Relaxed surfaces of MgAl2O4 (I-4)

Miller indices refer to the conventional cell with roughly a = 4.5 Å, c = 7.9 Å. A slab's termination, or an adsorbate's site, needn't be the most stable one. Unless it was free, the lattice is the bulk crystal's, which may come from another functional.

A (110) slab (16 Al, 8 Mg and 32 O atoms), relaxed in r2SCAN:
56
Lattice="6.4358 0 0 0 8.1551 0 0 0 27.1915" pbc="T T F"
O 1.542 1.068 7.167
O 4.746 5.014 7.298
Mg 1.551 7.536 7.95
Al 4.766 3.641 8.305
Al 1.466 2.105 8.478
Al 4.706 6.224 8.534
O 6.396 3.071 8.762
O 3.255 7.109 8.819
O 3.073 3.041 8.897
O 6.206 7.098 8.936
O 1.419 0.969 9.932
O 4.679 4.813 9.873
Al 6.383 0.057 10.31
Mg 3.193 0.159 10.325
Mg 0.037 4.148 10.425
Al 3.144 4.064 10.388
O 4.945 1.045 10.608
O 1.74 5.069 10.62
O 0.238 7.294 11.82
O 3.444 3.187 11.885
Al 4.838 2.116 11.994
Al 1.621 6.219 11.958
O 6.195 3.215 12.149
O 2.971 7.326 12.095
O 1.475 5.132 13.339
O 4.709 1.033 13.365
Mg 0.016 0.077 13.568
Al 3.216 0.1 13.577
Al 0.002 4.178 13.615
Mg 3.202 4.155 13.624
O 4.945 5.111 13.826
O 1.743 1.055 13.852
O 3.459 7.293 15.042
O 0.247 3.248 15.097
Al 1.597 2.142 15.233
Al 4.815 6.193 15.198
O 6.21 7.264 15.307
O 2.98 3.216 15.372
O 1.478 0.992 16.572
O 4.709 5.123 16.584
Mg 3.181 0.071 16.767
Al 0.074 8.141 16.804
Al 3.271 4.134 16.882
Mg 0.025 4.236 16.867
O 4.975 0.735 17.318
O 1.799 5.046 17.26
O 3.448 3.02 18.256
O 0.145 7.119 18.294
O 6.399 3.031 18.372
O 3.257 7.148 18.43
Al 4.947 2.146 18.657
Al 1.752 6.182 18.714
Al 4.888 7.719 18.886
Mg 1.667 3.459 19.241
O 4.907 0.936 19.893
O 1.676 5.146 20.025

A (110) slab (8 Al, 4 Mg and 16 O atoms), relaxed in r2SCAN with the first 12 atoms held:
28
Lattice="5.1943 0 0 -1.2074 5.0521 0 0 0 25.9547" pbc="T T F"
Mg 0 0 10.617
Al 1.993 2.526 10.617
O 0.333 1.956 10.856
O 2.888 2.125 12.093
Al -0.604 2.526 12.226
O -0.609 4.276 12.359
O 0.168 1.747 13.596
Al 0 0 13.835
Mg 1.993 2.526 13.835
O 2.327 4.482 14.074
O -0.313 4.651 15.311
Al 2.597 0 15.444
O 0.487 1.619 6.737
Mg 1.919 2.624 7.423
Al 5.103 0.252 7.498
O 2.301 4.579 7.48
O -0.35 4.657 8.807
Al 2.56 0.037 8.941
O 2.586 1.776 9.078
O 2.172 4.258 10.221
O 2.706 1.756 15.442
O 2.287 4.331 16.767
Al 2.425 2.59 16.989
Mg 4.898 0.487 17.477
O 0.901 2.092 17.59
O 3.622 1.984 18.083
Al -0.259 3.027 18.4
O -0.527 4.601 18.822

A (101) slab (8 Al, 4 Mg and 16 O atoms), relaxed in r2SCAN with the first 12 atoms held:
28
Lattice="4.5508 0 0 -2.2754 4.6694 0 0 0 28.9941" pbc="T T F"
Mg 2.275 2.452 11.599
O 1.213 0.939 12.359
Al 0 4.232 12.592
O -0.875 2.764 12.99
Al 0 1.343 13.586
O 3.338 0.087 13.886
O 0.875 1.582 15.108
Mg 2.275 0.234 15.573
O -1.063 3.391 16.333
Al 0 2.015 16.566
O 3.676 0.546 16.964
Al 2.275 3.795 17.56
O 3.502 1.495 7.293
Mg 0.005 0.024 7.753
O 1.324 3.137 8.444
Al 2.428 1.773 8.583
O 1.537 0.281 8.951
Al 0.063 3.516 9.607
O 3.382 2.311 10.003
O 0.902 3.811 11.17
O 1.063 2.533 17.891
O -1.437 4.01 19.119
Mg -0.008 2.712 19.517
O 3.641 1.186 20.454
Al 2.327 4.382 20.649
O 1.391 2.931 20.96
Al 2.156 1.429 21.266
O 1.292 0.088 21.786

A (211) slab (12 Al, 6 Mg and 24 O atoms), relaxed in r2SCAN with the first 16 atoms held:
42
Lattice="5.1943 0 0 -0.7861 8.233 0 0 0 25.9531" pbc="T T F"
O 2.102 4.339 10.895
Mg 3.201 1.067 11.109
O 1.376 1.691 11.634
O -0.188 7.113 11.784
Al 1.207 3.392 12.097
O 4.741 4.01 12.099
Al 0.604 0.439 12.59
O 4.095 0.756 12.869
Mg 4.408 5.718 13.084
O 2.583 6.341 13.608
O 1.805 3.53 13.759
O 1.54 0.428 14.074
Al 2.415 8.043 14.071
Al 1.811 5.089 14.565
O 0.108 5.406 14.844
Mg 1.207 2.135 15.058
O 3.481 0.88 7.584
O 2.1 5.984 8.046
O 1.117 2.817 8.317
Al 2.64 2.136 8.37
Al 2.145 7.599 8.447
Mg -0.051 1.287 8.758
Mg 1.188 4.68 9.014
O 0.592 8.178 9.14
O 3.733 2.528 9.71
O 4.645 5.334 9.652
O 3.255 7.998 9.842
Al -0.475 7.031 10.076
Al 3.805 4.126 10.609
O 3.879 0.031 15.637
O 4.618 2.774 15.727
Al 4.436 4.486 16.1
O 2.725 4.958 16.062
Al 3.795 1.455 16.621
O 2.052 1.736 16.837
O 0.07 4.997 17.566
Mg 1.848 5.927 17.573
Al 1.042 0.838 17.9
O 4.643 1.295 18.114
O 0.592 7.447 18.298
Al 4.56 6.243 18.534
O 3.006 6.121 19.027

A (123) slab (28 Al, 14 Mg and 56 O atoms), relaxed in r2SCAN with the first 38 atoms held:
98
Lattice="10.1758 0 0 2.0352 10.1874 0 0 0 25.7242" pbc="T T F"
O 6.413 1.873 10.937
Al 5.088 3.049 10.923
O 8.465 4.236 10.922
O 7.43 6.966 10.937
Al 6.106 8.143 10.923
O 9.482 9.33 10.922
O 5.782 4.604 11.413
O 6.799 9.698 11.413
Mg 2.035 3.659 11.737
Mg 3.053 8.753 11.737
O 3.763 2.704 12.048
O 4.781 7.798 12.048
Al 10.176 1.417 12.145
Al 11.193 6.511 12.145
O 1.342 0.362 12.551
O 10.483 3.093 12.566
Al 9.158 4.269 12.552
O 2.359 5.456 12.551
O 11.5 8.186 12.566
Al 10.176 9.363 12.552
O 8.834 0.73 13.043
O 9.852 5.824 13.043
Mg 6.106 4.879 13.366
Mg 7.123 9.973 13.366
O 7.834 3.924 13.677
O 8.851 9.018 13.677
Al 4.07 2.637 13.774
Al 5.088 7.731 13.774
Al 2.035 0.395 14.181
O 5.412 1.582 14.18
O 4.377 4.312 14.195
Al 3.053 5.489 14.181
O 6.429 6.675 14.18
O 5.395 9.406 14.195
O 2.729 1.95 14.672
O 3.746 7.043 14.672
Mg 9.158 1.005 14.996
Mg 10.176 6.099 14.996
O 8.547 4.65 6.799
O 9.749 9.707 6.878
Al 8.958 3.103 7.346
O 4.037 7.924 7.294
Al 10.021 8.101 7.355
O 10.459 2.457 7.63
O 11.373 7.204 7.65
Al 6.993 0.694 7.845
Al 7.924 5.859 7.79
O 7.724 2.209 8.198
O 8.689 7.338 8.19
Mg 4.926 6.64 8.353
Al 3.893 8.987 8.607
O 2.002 0.562 8.815
O 6.575 5.509 8.796
O 5.731 0.226 8.887
O 3.265 5.613 8.952
Al 0.861 1.856 9.149
Al 3.092 3.931 9.074
Al 1.98 6.906 9.158
Mg 3.846 0.561 9.324
O 4.353 2.793 9.308
O 5.493 8.545 9.361
O 1.716 3.277 9.817
O 2.747 8.36 9.804
Mg 9.19 7.482 10.246
Mg 8.151 2.427 10.285
O 9.829 1.446 10.374
O 10.897 6.513 10.378
Al 6.15 0.198 10.621
Al 7.089 5.301 10.552
O 0.695 0.053 15.253
O 1.731 5.267 15.262
O 9.628 2.819 15.472
Al 9.076 9.02 15.451
Al 8.161 3.834 15.711
O 7.391 0.503 15.8
Al 6.061 1.683 15.834
O 8.451 5.604 15.783
Al 7.118 6.712 15.83
O 6.448 3.374 15.923
O 10.347 7.882 15.858
O 7.586 8.415 16.136
Mg 3.031 2.309 16.713
Mg 4.177 7.365 16.685
O 4.71 1.258 16.861
O 5.798 6.34 16.9
Mg 6.287 9.616 16.922
Al 1.025 0.085 17.038
Mg 5.388 4.48 17.048
Al 2.122 5.117 17.014
O 3.543 4.13 17.142
Al 11.491 8.065 17.128
Al 10.159 3.044 17.239
O 4.467 9.228 17.164
O 1.255 1.772 17.42
O 2.443 6.822 17.414
O 8.449 3.275 17.514
O 10.903 4.509 17.719
O 11.801 9.589 17.717
